Relaxed structures from a DFT study of interstitial C at the C core of the basal 90° Shockley partial in SiC (P63mc)

They can include metastable forms and reference structures, such as a clean host or a free molecule. Learned potentials proposed many of the starting structures, and made any amorphous part.

The defect in the dipole's cell (C449Si448, charge -1, net moment 1 μB), relaxed in r2SCAN:
897
Lattice="19.5527 -20.1928 -1.5565 17.7566 20.1928 1.5522 0 0 12.3107" pbc="T T T"
C 17.583 -17.965 -0.023
Si 19.383 -17.35 -0.025
C 19.464 -15.454 -0.02
Si 15.945 -14.792 -0.015
Si 21.258 -14.839 -0.025
C 15.973 -12.9 -0.013
C 21.29 -12.931 -0.02
Si 14.209 -12.267 -0.011
Si 19.519 -12.294 -0.016
Si 24.863 -12.324 -0.026
C 14.203 -10.392 -0.009
C 19.522 -10.399 -0.013
C 24.869 -10.407 -0.017
Si 12.426 -9.777 -0.005
Si 17.743 -9.763 -0.01
Si 23.087 -9.765 -0.015
Si 28.434 -9.761 -0.017
C 12.402 -7.9 -0.005
C 17.716 -7.869 -0.008
C 23.074 -7.851 -0.011
C 28.439 -7.831 -0.01
Si 8.879 -7.359 -0.005
Si 14.16 -7.263 -0.006
Si 19.486 -7.242 -0.009
Si 24.855 -7.203 -0.01
Si 30.23 -7.204 -0.018
C 8.876 -5.519 -0.007
C 14.111 -5.382 -0.004
C 19.43 -5.351 -0.008
C 24.824 -5.29 -0.005
C 30.252 -5.287 -0.023
Si 5.384 -4.833 -0.002
Si 10.597 -4.81 -0.005
Si 15.859 -4.735 -0.005
Si 21.196 -4.709 -0.01
Si 32.072 -4.687 -0.014
Si 26.613 -4.62 0.029
C 5.455 -2.952 0.004
C 10.553 -2.925 -0.003
C 15.753 -2.843 -0.003
C 21.082 -2.813 -0.013
C 32.151 -2.782 -0.021
Si 8.79 -2.338 -0.019
Si 3.754 -2.24 0
Si 13.961 -2.227 0.001
Si 19.261 -2.197 -0.008
Si 24.639 -2.119 0.01
Si 30.367 -2.106 -0.032
C 3.987 -0.423 0.001
C 13.757 -0.341 0.006
C 19.059 -0.312 -0.006
C 35.998 -0.307 -0.014
C 26.559 -2.685 0.089
Si 27.171 0.538 0.367
Si 25.082 0.533 1.401
C 20.243 -17.987 1.513
C 22.137 -15.483 1.51
C 16.813 -15.43 1.522
Si 23.942 -14.882 1.497
Si 18.595 -14.813 1.519
C 23.966 -12.958 1.51
C 13.33 -12.877 1.529
C 18.628 -12.914 1.522
Si 16.861 -12.279 1.525
Si 22.189 -12.31 1.518
C 11.55 -10.404 1.534
C 16.859 -10.393 1.527
C 22.194 -10.404 1.524
C 27.542 -10.41 1.521
Si 9.773 -9.805 1.538
Si 15.082 -9.766 1.53
Si 20.411 -9.768 1.526
Si 25.761 -9.761 1.523
C 9.76 -7.944 1.537
C 15.055 -7.88 1.53
C 20.388 -7.865 1.529
C 25.759 -7.836 1.528
Si 11.514 -7.297 1.534
Si 16.817 -7.25 1.531
Si 22.165 -7.231 1.528
Si 27.545 -7.19 1.533
C 6.23 -5.485 1.537
C 11.482 -5.424 1.533
C 16.761 -5.363 1.533
C 22.114 -5.334 1.53
C 27.55 -5.269 1.545
Si 7.998 -4.907 1.516
Si 13.219 -4.76 1.535
Si 18.518 -4.724 1.531
Si 23.887 -4.68 1.532
Si 29.377 -4.655 1.53
C 8.014 -3.086 1.492
C 2.861 -2.898 1.542
C 13.133 -2.87 1.54
C 18.403 -2.83 1.531
C 23.772 -2.784 1.534
C 29.446 -2.758 1.53
Si 11.352 -2.266 1.539
Si 16.597 -2.21 1.537
Si 21.935 -2.178 1.53
Si 33.106 -2.172 1.522
C 1.331 -0.329 1.538
C 16.387 -0.324 1.547
C 21.695 -0.295 1.528
C 33.349 -0.279 1.494
Si 9.339 0.229 1.451
Si 3.186 0.255 1.487
Si 19.897 0.327 1.536
Si 35.154 0.335 1.513
Si 29.923 0.397 1.521
C 9.012 2.13 1.505
C 3.398 2.161 1.515
C 14.402 2.192 1.549
C 19.735 2.219 1.539
Si 5.259 2.709 1.489
Si 10.785 2.783 1.537
Si 16.17 2.828 1.543
Si 21.478 2.863 1.538
Si 31.862 2.897 1.54
C 5.287 4.648 1.509
C 10.717 4.683 1.535
C 16.085 4.719 1.542
C 21.406 4.746 1.545
C 31.926 4.784 1.541
Si 7.083 5.294 1.504
Si 12.493 5.333 1.539
Si 17.852 5.357 1.542
Si 28.432 5.462 1.549
C 7.091 7.223 1.525
C 12.459 7.241 1.539
C 17.807 7.251 1.544
C 28.431 7.326 1.546
Si 10.667 7.865 1.539
Si 16.023 7.875 1.543
Si 21.346 7.881 1.547
C 10.663 9.781 1.542
C 16.009 9.767 1.544
C 21.326 9.754 1.547
C 26.645 9.777 1.549
Si 14.231 10.409 1.544
Si 19.556 10.39 1.545
Si 24.866 10.378 1.549
C 24.859 12.241 1.548
C 14.246 12.312 1.546
C 19.56 12.276 1.546
Si 16.034 12.93 1.546
Si 21.335 12.886 1.547
C 16.082 14.821 1.547
C 21.367 14.759 1.548
Si 17.879 15.444 1.547
C 17.985 17.336 1.549
Si 16.245 17.992 1.546
Si 6.329 -2.38 1.567
Si 27.656 -2.092 1.605
C 11.134 -0.381 1.569
Si 14.562 0.297 1.564
C 30.086 2.291 1.556
C 24.917 2.385 1.55
Si 26.668 2.992 1.601
C 26.672 4.847 1.574
Si 23.155 5.401 1.552
C 23.124 7.278 1.551
Si 26.655 7.918 1.554
C 28.152 -0.238 1.736
C 6.779 -0.571 1.838
C 8.248 -0.571 2.657
Si 8.775 -2.373 2.997
Si 24.68 -2.123 3.042
C 24.413 -0.239 2.998
C 30.813 -0.247 3.012
Si 22.559 0.357 3.045
Si 32.558 0.363 3.046
Si 7.954 2.735 3.003
C 7.969 4.654 3.039
C 17.58 -17.964 3.056
Si 19.381 -17.348 3.053
C 19.464 -15.453 3.057
Si 15.957 -14.779 3.063
Si 21.259 -14.838 3.053
C 15.98 -12.893 3.065
C 21.291 -12.931 3.058
Si 14.212 -12.269 3.069
Si 19.519 -12.294 3.062
Si 24.861 -12.324 3.053
C 14.205 -10.394 3.07
C 19.521 -10.399 3.065
C 24.868 -10.407 3.061
Si 12.428 -9.78 3.07
Si 17.742 -9.765 3.067
Si 23.085 -9.765 3.063
Si 28.433 -9.762 3.064
C 12.406 -7.907 3.068
C 17.714 -7.871 3.07
C 23.073 -7.851 3.066
C 28.438 -7.832 3.073
Si 8.874 -7.343 3.074
Si 14.163 -7.269 3.069
Si 19.485 -7.243 3.068
Si 24.855 -7.205 3.067
Si 30.23 -7.204 3.074
C 8.865 -5.49 3.069
C 14.116 -5.391 3.069
C 19.427 -5.352 3.07
C 24.827 -5.293 3.067
C 30.254 -5.287 3.082
Si 5.384 -4.835 3.082
Si 10.597 -4.817 3.07
Si 15.86 -4.738 3.072
Si 21.193 -4.711 3.069
Si 32.079 -4.695 3.071
Si 26.616 -4.623 3.074
C 5.453 -2.964 3.1
C 10.552 -2.927 3.078
C 15.755 -2.845 3.075
C 21.075 -2.818 3.068
C 32.171 -2.801 3.074
C 26.567 -2.69 3.076
Si 3.752 -2.261 3.074
Si 13.96 -2.235 3.083
Si 19.257 -2.199 3.071
Si 30.405 -2.109 3.066
C 3.947 -0.367 3.08
C 13.702 -0.352 3.127
C 19.047 -0.315 3.067
C 35.981 -0.304 3.062
Si 5.741 0.224 3.119
Si 0.49 0.312 3.065
Si 17.247 0.314 3.076
C 6.088 2.115 3.061
C 11.689 2.138 3.096
C 17.084 2.207 3.077
C 22.363 2.244 3.079
C 32.713 2.258 3.072
C 27.531 2.38 3.147
Si 2.516 2.806 3.056
Si 13.473 2.795 3.09
Si 18.837 2.843 3.075
Si 24.078 2.928 3.1
Si 34.492 2.871 3.068
Si 29.281 3.002 3.091
C 13.396 4.693 3.08
C 18.753 4.729 3.08
C 24.039 4.798 3.102
C 29.306 4.855 3.083
Si 9.773 5.289 3.067
Si 15.173 5.342 3.081
Si 20.511 5.371 3.083
Si 25.79 5.445 3.109
Si 31.076 5.441 3.08
C 9.769 7.217 3.075
C 15.132 7.244 3.081
C 20.469 7.257 3.085
C 25.775 7.31 3.096
Si 7.985 7.86 3.069
Si 13.343 7.869 3.082
Si 18.69 7.877 3.083
Si 23.998 7.9 3.09
Si 29.315 7.925 3.086
C 13.335 9.774 3.083
C 18.672 9.761 3.084
C 23.982 9.763 3.087
Si 11.555 10.425 3.081
Si 16.899 10.4 3.083
Si 22.207 10.38 3.085
C 11.564 12.347 3.084
C 16.91 12.294 3.084
C 22.205 12.253 3.086
Si 18.69 12.912 3.085
Si 23.976 12.852 3.086
Si 13.361 12.955 3.083
C 18.735 14.796 3.086
C 13.401 14.853 3.083
Si 20.52 15.415 3.088
Si 15.211 15.467 3.084
C 15.312 17.364 3.082
Si 18.897 17.973 3.087
Si 11.833 0.238 3.165
Si 27.876 0.566 3.441
Si 8.27 0.211 4.362
Si 29.968 0.544 4.47
C 8.792 2.085 4.532
C 20.235 -17.985 4.596
C 22.132 -15.475 4.596
C 16.812 -15.433 4.601
Si 23.934 -14.864 4.593
Si 18.596 -14.814 4.6
C 13.326 -12.883 4.608
C 18.628 -12.915 4.602
C 23.962 -12.949 4.595
Si 16.862 -12.279 4.605
Si 22.186 -12.307 4.599
C 11.55 -10.401 4.61
C 16.859 -10.393 4.607
C 22.193 -10.402 4.602
C 27.54 -10.413 4.601
Si 9.771 -9.803 4.613
Si 15.083 -9.766 4.609
Si 20.411 -9.766 4.604
Si 25.76 -9.763 4.602
C 9.759 -7.94 4.611
C 15.054 -7.88 4.61
C 20.389 -7.863 4.607
C 25.757 -7.836 4.606
Si 11.518 -7.309 4.606
Si 16.817 -7.251 4.609
Si 22.167 -7.228 4.606
Si 27.54 -7.181 4.612
C 6.24 -5.477 4.613
C 11.491 -5.445 4.603
C 16.761 -5.365 4.611
C 22.12 -5.329 4.607
C 27.528 -5.245 4.624
Si 7.998 -4.866 4.602
Si 13.232 -4.784 4.613
Si 18.517 -4.725 4.609
Si 23.899 -4.673 4.605
Si 29.332 -4.604 4.607
C 8.026 -3.008 4.582
C 2.854 -2.882 4.615
C 13.164 -2.903 4.618
C 18.403 -2.832 4.61
C 23.806 -2.769 4.596
C 29.329 -2.629 4.602
Si 11.392 -2.352 4.638
Si 6.334 -2.304 4.628
Si 16.6 -2.212 4.614
Si 21.948 -2.176 4.599
Si 33.116 -2.172 4.604
C 1.318 -0.325 4.614
C 16.408 -0.326 4.617
C 21.699 -0.296 4.574
C 33.349 -0.28 4.601
Si 3.129 0.284 4.619
Si 14.598 0.296 4.629
Si 19.9 0.327 4.594
Si 35.151 0.336 4.605
Si 25.122 0.385 4.598
C 3.368 2.178 4.612
C 14.418 2.189 4.617
C 19.733 2.219 4.611
C 24.964 2.283 4.631
C 30.145 2.394 4.619
Si 10.69 2.69 4.604
Si 5.206 2.779 4.605
Si 16.178 2.829 4.616
Si 21.473 2.863 4.614
Si 31.897 2.94 4.613
C 10.667 4.627 4.611
C 5.267 4.683 4.605
C 16.088 4.718 4.617
C 21.404 4.747 4.62
C 31.946 4.813 4.617
Si 7.072 5.296 4.593
Si 12.465 5.303 4.615
Si 17.854 5.358 4.618
Si 23.149 5.414 4.628
Si 28.432 5.451 4.632
C 7.088 7.223 4.607
C 12.445 7.223 4.617
C 17.808 7.251 4.621
C 23.12 7.286 4.628
C 28.431 7.32 4.627
Si 10.66 7.861 4.614
Si 16.022 7.874 4.619
Si 21.344 7.886 4.624
Si 26.655 7.916 4.633
C 10.66 9.778 4.618
C 16.009 9.767 4.62
C 21.326 9.759 4.624
C 26.645 9.774 4.628
Si 14.231 10.41 4.62
Si 19.555 10.392 4.623
Si 24.867 10.379 4.626
C 24.86 12.244 4.625
C 14.245 12.315 4.621
C 19.561 12.277 4.624
Si 16.033 12.931 4.622
Si 21.336 12.886 4.625
C 16.081 14.823 4.623
C 21.368 14.759 4.628
Si 17.876 15.446 4.623
C 17.979 17.341 4.624
Si 16.237 17.994 4.621
Si 27.377 -2.066 4.671
C 6.515 -0.407 4.691
Si 26.674 2.974 4.675
C 26.669 4.834 4.65
C 11.019 -0.518 4.806
C 26.895 -0.233 4.796
C 9.491 -0.534 5.498
Si 8.948 -2.355 6.044
C 17.583 -17.965 6.135
Si 19.382 -17.349 6.139
C 19.465 -15.453 6.139
Si 15.947 -14.793 6.14
Si 21.258 -14.838 6.14
C 15.974 -12.901 6.142
C 21.291 -12.93 6.139
Si 14.21 -12.268 6.145
Si 19.519 -12.294 6.141
Si 24.862 -12.327 6.138
C 14.204 -10.393 6.147
C 19.522 -10.399 6.143
C 24.868 -10.409 6.141
Si 17.743 -9.764 6.145
Si 23.086 -9.766 6.142
Si 28.434 -9.762 6.139
C 17.715 -7.87 6.148
C 23.074 -7.852 6.145
C 28.438 -7.832 6.145
Si 8.871 -7.341 6.147
Si 19.486 -7.243 6.146
Si 24.855 -7.204 6.145
Si 30.23 -7.203 6.137
C 8.87 -5.486 6.139
C 19.43 -5.351 6.147
C 30.252 -5.287 6.132
Si 5.383 -4.828 6.142
Si 21.196 -4.71 6.145
Si 32.072 -4.687 6.141
C 5.446 -2.954 6.138
C 21.083 -2.814 6.141
C 32.151 -2.782 6.134
Si 19.264 -2.198 6.146
Si 30.367 -2.106 6.123
C 19.069 -0.313 6.143
C 24.236 -0.264 6.101
C 35.991 -0.306 6.139
C 30.634 -0.214 6.076
Si 0.48 0.315 6.15
Si 22.493 0.348 6.126
Si 32.491 0.374 6.119
C 11.712 2.133 6.134
C 22.354 2.243 6.149
Si 7.952 2.73 6.105
Si 13.486 2.805 6.143
C 7.969 4.649 6.134
Si 9.772 5.29 6.146
Si 12.427 -9.78 6.15
C 12.404 -7.905 6.151
Si 14.162 -7.27 6.153
C 14.116 -5.392 6.157
C 24.824 -5.29 6.15
Si 10.624 -4.869 6.159
Si 15.862 -4.74 6.153
Si 26.613 -4.62 6.184
C 10.629 -3.037 6.168
C 15.761 -2.849 6.157
C 26.559 -2.685 6.244
Si 3.745 -2.252 6.154
Si 13.971 -2.243 6.163
Si 24.639 -2.119 6.165
C 3.948 -0.357 6.175
C 13.784 -0.354 6.173
Si 11.982 0.236 6.203
Si 5.765 0.253 6.196
Si 17.262 0.315 6.151
C 6.085 2.142 6.164
C 17.089 2.208 6.153
C 32.702 2.26 6.15
C 27.519 2.355 6.226
Si 2.497 2.819 6.154
Si 18.841 2.842 6.153
Si 24.073 2.932 6.154
Si 34.489 2.868 6.15
Si 29.273 2.95 6.174
C 13.4 4.699 6.151
C 18.756 4.729 6.157
C 24.036 4.8 6.16
C 29.299 4.824 6.169
Si 15.176 5.346 6.153
Si 20.512 5.371 6.16
Si 25.789 5.443 6.183
Si 31.07 5.43 6.158
C 9.768 7.217 6.151
C 15.134 7.246 6.156
C 20.47 7.258 6.162
C 25.774 7.308 6.172
Si 7.984 7.858 6.151
Si 13.344 7.869 6.153
Si 18.691 7.878 6.16
Si 23.998 7.9 6.168
Si 29.314 7.928 6.163
C 13.337 9.772 6.156
C 18.672 9.762 6.161
C 23.983 9.763 6.165
Si 11.557 10.419 6.157
Si 16.899 10.401 6.159
Si 22.209 10.383 6.163
C 11.57 12.336 6.161
C 16.91 12.296 6.161
C 22.209 12.258 6.163
Si 18.691 12.914 6.162
Si 23.982 12.857 6.163
Si 13.363 12.952 6.162
C 13.406 14.85 6.164
C 18.734 14.8 6.163
Si 20.518 15.419 6.163
Si 15.213 15.467 6.162
C 15.317 17.363 6.163
Si 18.885 17.972 6.163
Si 27.171 0.538 6.523
Si 9.387 0.26 7.247
C 8.05 -2.959 7.63
C 33.347 -0.279 7.649
Si 25.081 0.533 7.556
C 9.027 2.136 7.57
C 20.24 -17.988 7.681
C 22.135 -15.482 7.681
C 16.812 -15.431 7.678
Si 23.942 -14.881 7.684
Si 18.594 -14.813 7.677
C 23.965 -12.959 7.679
C 13.329 -12.876 7.684
C 18.627 -12.914 7.679
Si 16.861 -12.279 7.681
Si 22.188 -12.31 7.679
C 11.549 -10.402 7.691
C 16.859 -10.393 7.683
C 22.194 -10.404 7.68
C 27.543 -10.41 7.678
Si 9.771 -9.802 7.69
Si 15.082 -9.767 7.687
Si 20.411 -9.768 7.682
Si 25.762 -9.762 7.679
C 9.758 -7.938 7.686
C 15.055 -7.881 7.691
C 20.389 -7.865 7.685
C 25.759 -7.837 7.683
Si 11.518 -7.31 7.697
Si 16.818 -7.251 7.688
Si 22.165 -7.231 7.684
Si 27.545 -7.19 7.688
C 6.246 -5.466 7.678
C 11.491 -5.448 7.707
C 16.763 -5.365 7.691
C 22.114 -5.335 7.685
C 27.55 -5.269 7.7
Si 8.009 -4.845 7.665
Si 13.222 -4.768 7.697
Si 18.52 -4.725 7.687
Si 23.888 -4.68 7.687
Si 29.377 -4.655 7.686
C 2.853 -2.888 7.688
C 13.139 -2.876 7.705
C 18.409 -2.832 7.687
C 23.773 -2.785 7.689
C 29.447 -2.758 7.685
Si 6.305 -2.367 7.672
Si 11.355 -2.291 7.705
Si 16.607 -2.211 7.693
Si 21.936 -2.178 7.686
Si 33.105 -2.172 7.678
C 6.516 -0.491 7.706
C 11.124 -0.399 7.734
C 1.304 -0.327 7.691
C 16.422 -0.324 7.692
C 21.697 -0.295 7.683
Si 3.107 0.285 7.703
Si 14.62 0.302 7.703
Si 19.9 0.327 7.691
Si 35.15 0.335 7.67
Si 29.923 0.397 7.677
C 3.362 2.178 7.697
C 14.419 2.195 7.685
C 19.736 2.219 7.693
C 30.086 2.291 7.711
C 24.917 2.385 7.706
Si 5.202 2.778 7.699
Si 10.798 2.796 7.662
Si 16.18 2.833 7.689
Si 21.479 2.863 7.693
Si 31.863 2.897 7.695
C 5.266 4.683 7.692
C 10.718 4.69 7.682
C 16.09 4.722 7.692
C 21.406 4.746 7.7
C 26.672 4.848 7.73
C 31.926 4.784 7.696
Si 7.078 5.283 7.684
Si 12.494 5.338 7.691
Si 17.855 5.359 7.694
Si 23.155 5.401 7.707
Si 28.432 5.462 7.704
C 7.091 7.216 7.69
C 12.459 7.244 7.694
C 17.809 7.252 7.697
C 23.124 7.278 7.706
C 28.431 7.327 7.701
Si 10.664 7.861 7.691
Si 16.024 7.877 7.695
Si 21.347 7.883 7.702
Si 26.655 7.917 7.709
C 10.661 9.779 7.696
C 16.009 9.769 7.697
C 21.328 9.758 7.701
C 26.644 9.776 7.705
Si 14.232 10.41 7.696
Si 19.556 10.392 7.7
Si 24.867 10.38 7.703
C 24.861 12.244 7.701
C 14.246 12.313 7.699
C 19.562 12.278 7.7
Si 16.033 12.931 7.7
Si 21.337 12.889 7.701
C 16.081 14.822 7.701
C 21.367 14.764 7.701
Si 17.876 15.445 7.702
C 17.979 17.339 7.703
Si 16.238 17.993 7.7
Si 27.656 -2.092 7.761
Si 26.668 2.992 7.756
C 28.153 -0.238 7.892
C 7.905 -0.267 8.181
C 17.578 -17.965 9.215
Si 19.379 -17.35 9.217
C 19.461 -15.453 9.216
Si 15.956 -14.779 9.218
Si 21.256 -14.838 9.216
C 15.979 -12.892 9.221
C 21.288 -12.931 9.216
Si 14.211 -12.269 9.225
Si 19.517 -12.294 9.218
Si 24.867 -12.329 9.213
C 14.204 -10.394 9.227
C 19.521 -10.399 9.221
C 24.871 -10.41 9.218
Si 12.428 -9.78 9.23
Si 17.742 -9.765 9.223
Si 23.088 -9.767 9.219
Si 28.435 -9.76 9.219
C 12.407 -7.907 9.234
C 17.715 -7.871 9.226
C 23.075 -7.852 9.222
C 28.439 -7.83 9.228
Si 8.871 -7.337 9.22
Si 14.162 -7.265 9.23
Si 19.486 -7.243 9.224
Si 24.856 -7.205 9.222
Si 30.23 -7.203 9.229
C 8.86 -5.479 9.215
C 14.115 -5.384 9.233
C 19.429 -5.353 9.226
C 24.827 -5.293 9.223
C 30.254 -5.287 9.237
Si 5.379 -4.856 9.221
Si 10.597 -4.815 9.234
Si 15.862 -4.736 9.23
Si 21.194 -4.711 9.224
Si 32.079 -4.695 9.227
Si 26.616 -4.623 9.229
C 5.441 -3 9.208
C 10.539 -2.925 9.243
C 15.76 -2.844 9.232
C 21.077 -2.818 9.224
C 32.171 -2.801 9.23
C 26.567 -2.689 9.232
Si 3.745 -2.273 9.232
Si 13.97 -2.225 9.236
Si 19.26 -2.199 9.227
Si 24.68 -2.123 9.198
Si 30.405 -2.11 9.222
C 3.914 -0.378 9.238
C 13.775 -0.337 9.235
C 19.052 -0.315 9.224
C 35.976 -0.304 9.219
C 24.413 -0.239 9.154
C 30.813 -0.247 9.167
Si 5.692 0.21 9.215
Si 0.483 0.311 9.239
Si 11.958 0.281 9.238
Si 17.256 0.316 9.233
Si 22.558 0.357 9.202
Si 32.558 0.363 9.203
C 6.112 2.09 9.209
C 11.737 2.177 9.209
C 17.085 2.21 9.231
C 22.362 2.244 9.235
C 32.713 2.258 9.228
Si 8.023 2.636 9.167
Si 2.512 2.807 9.249
Si 13.505 2.82 9.224
Si 18.838 2.845 9.23
Si 34.492 2.87 9.226
Si 29.281 3.002 9.246
C 7.995 4.601 9.202
C 13.415 4.713 9.228
C 18.754 4.731 9.234
C 29.305 4.855 9.238
Si 9.786 5.29 9.221
Si 15.185 5.354 9.232
Si 20.511 5.372 9.237
Si 31.076 5.442 9.236
C 9.771 7.218 9.229
C 15.14 7.253 9.235
C 20.47 7.258 9.239
Si 7.988 7.859 9.228
Si 13.35 7.879 9.233
Si 18.691 7.878 9.237
Si 23.998 7.901 9.245
Si 29.314 7.926 9.242
C 13.337 9.78 9.235
C 18.671 9.761 9.237
C 23.983 9.764 9.241
Si 11.556 10.426 9.234
Si 16.899 10.401 9.237
Si 22.21 10.384 9.24
C 11.564 12.348 9.238
C 16.91 12.296 9.238
C 22.211 12.26 9.239
Si 18.69 12.912 9.239
Si 23.985 12.862 9.237
Si 13.361 12.955 9.237
C 18.734 14.798 9.24
C 13.4 14.853 9.238
Si 20.517 15.414 9.241
Si 15.21 15.467 9.239
C 15.31 17.364 9.238
Si 18.883 17.971 9.243
Si 8.754 -2.416 9.278
C 27.531 2.38 9.302
Si 24.078 2.928 9.256
C 24.038 4.798 9.257
Si 25.789 5.445 9.264
C 25.775 7.31 9.251
C 8.118 -0.616 9.604
Si 27.876 0.566 9.597
C 6.716 -0.602 10.494
Si 29.968 0.543 10.626
C 20.245 -17.989 10.75
C 22.137 -15.482 10.748
Si 23.945 -14.884 10.742
C 23.965 -12.959 10.748
Si 6.306 -2.405 10.743
C 21.697 -0.295 10.732
C 9.028 2.112 10.709
Si 10.802 2.787 10.745
Si 7.097 5.268 10.749
C 16.809 -15.432 10.756
Si 18.592 -14.813 10.755
C 13.326 -12.883 10.763
C 18.626 -12.914 10.757
Si 16.86 -12.278 10.76
Si 22.189 -12.311 10.753
C 11.549 -10.402 10.767
C 16.858 -10.393 10.763
C 22.195 -10.404 10.757
C 27.543 -10.411 10.754
Si 9.772 -9.802 10.765
Si 15.082 -9.764 10.765
Si 20.412 -9.767 10.759
Si 25.763 -9.761 10.756
C 9.758 -7.939 10.76
C 15.055 -7.878 10.767
C 20.391 -7.863 10.762
C 25.758 -7.834 10.761
Si 11.513 -7.296 10.767
Si 16.818 -7.249 10.766
Si 22.168 -7.228 10.761
Si 27.54 -7.18 10.767
C 6.225 -5.495 10.767
C 11.482 -5.423 10.769
C 16.761 -5.363 10.768
C 22.121 -5.329 10.762
C 27.528 -5.245 10.779
Si 7.993 -4.92 10.779
Si 13.219 -4.758 10.769
Si 18.518 -4.724 10.765
Si 23.899 -4.673 10.76
Si 29.332 -4.604 10.762
C 7.997 -3.106 10.796
C 2.859 -2.903 10.767
C 13.134 -2.867 10.771
C 18.404 -2.831 10.766
C 23.806 -2.769 10.752
C 29.329 -2.629 10.758
Si 11.354 -2.26 10.773
Si 16.602 -2.209 10.771
Si 21.947 -2.175 10.756
Si 33.117 -2.173 10.76
Si 27.377 -2.065 10.826
C 11.144 -0.373 10.758
C 1.325 -0.33 10.768
C 16.411 -0.323 10.773
C 33.35 -0.281 10.758
Si 9.324 0.22 10.753
Si 3.175 0.253 10.829
Si 14.604 0.305 10.778
Si 19.897 0.327 10.754
Si 35.152 0.335 10.766
Si 25.122 0.385 10.753
C 3.406 2.158 10.781
C 14.419 2.2 10.771
C 19.73 2.219 10.769
C 24.964 2.283 10.787
C 30.144 2.394 10.774
Si 5.278 2.705 10.785
Si 16.18 2.834 10.772
Si 21.471 2.863 10.771
Si 31.896 2.94 10.769
Si 26.674 2.974 10.83
C 5.293 4.642 10.774
C 10.722 4.686 10.761
C 16.092 4.724 10.772
C 21.403 4.748 10.776
C 26.669 4.834 10.806
C 31.945 4.813 10.772
Si 12.499 5.338 10.767
Si 17.856 5.36 10.774
Si 23.149 5.414 10.784
Si 28.432 5.451 10.787
C 7.096 7.208 10.761
C 12.461 7.246 10.771
C 17.81 7.253 10.776
C 23.12 7.286 10.783
C 28.43 7.32 10.782
Si 10.668 7.867 10.767
Si 16.026 7.879 10.775
Si 21.344 7.885 10.779
Si 26.655 7.917 10.787
C 10.663 9.782 10.772
C 16.009 9.77 10.776
C 21.325 9.758 10.777
C 26.644 9.776 10.782
Si 14.232 10.413 10.775
Si 19.554 10.39 10.777
Si 24.867 10.381 10.78
C 24.859 12.247 10.778
C 14.245 12.316 10.776
C 19.558 12.274 10.777
Si 16.033 12.931 10.777
Si 21.333 12.88 10.778
C 21.362 14.749 10.777
C 16.081 14.822 10.778
Si 17.876 15.445 10.78
C 17.979 17.339 10.781
Si 16.236 17.993 10.779
C 26.895 -0.233 10.952
C 30.634 -0.214 12.231
C 8.638 -0.446 12.262
C 24.235 -0.264 12.257
Si 6.756 0.131 12.305
Si 0.499 0.307 12.308
Si 11.948 0.278 12.323
Si 17.246 0.316 12.315
Si 22.493 0.348 12.282
Si 32.491 0.374 12.275
C 6.293 2.058 12.293
C 11.727 2.174 12.304
C 17.081 2.209 12.314
C 22.353 2.243 12.305
C 32.7 2.259 12.306
Si 8.081 2.735 12.267
Si 2.518 2.805 12.303
Si 13.496 2.817 12.311
Si 18.837 2.842 12.312
Si 24.072 2.932 12.309
Si 34.487 2.868 12.306
Si 29.273 2.95 12.329
C 8.021 4.654 12.286
C 13.411 4.711 12.309
C 18.754 4.729 12.314
C 24.036 4.8 12.315
C 29.299 4.824 12.324
Si 9.803 5.311 12.3
Si 15.183 5.351 12.311
Si 20.511 5.37 12.316
Si 25.789 5.443 12.338
Si 31.069 5.43 12.314
C 9.78 7.23 12.307
C 15.139 7.251 12.313
C 20.47 7.257 12.318
C 25.774 7.309 12.328
Si 7.99 7.859 12.301
Si 13.35 7.876 12.312
Si 18.69 7.877 12.316
Si 23.998 7.9 12.323
Si 29.314 7.927 12.319
C 13.339 9.777 12.314
C 18.671 9.76 12.317
C 23.982 9.763 12.319
Si 11.558 10.421 12.313
Si 16.898 10.4 12.316
Si 22.206 10.378 12.318
C 11.57 12.337 12.317
C 16.909 12.294 12.317
C 22.202 12.25 12.318
Si 23.974 12.845 12.32
Si 18.689 12.911 12.317
Si 13.364 12.952 12.318
C 13.407 14.85 12.32
C 18.734 14.794 12.318
Si 20.519 15.411 12.318
Si 15.214 15.466 12.319
C 15.319 17.362 12.32
Si 18.895 17.971 12.322
C 27.519 2.355 12.381
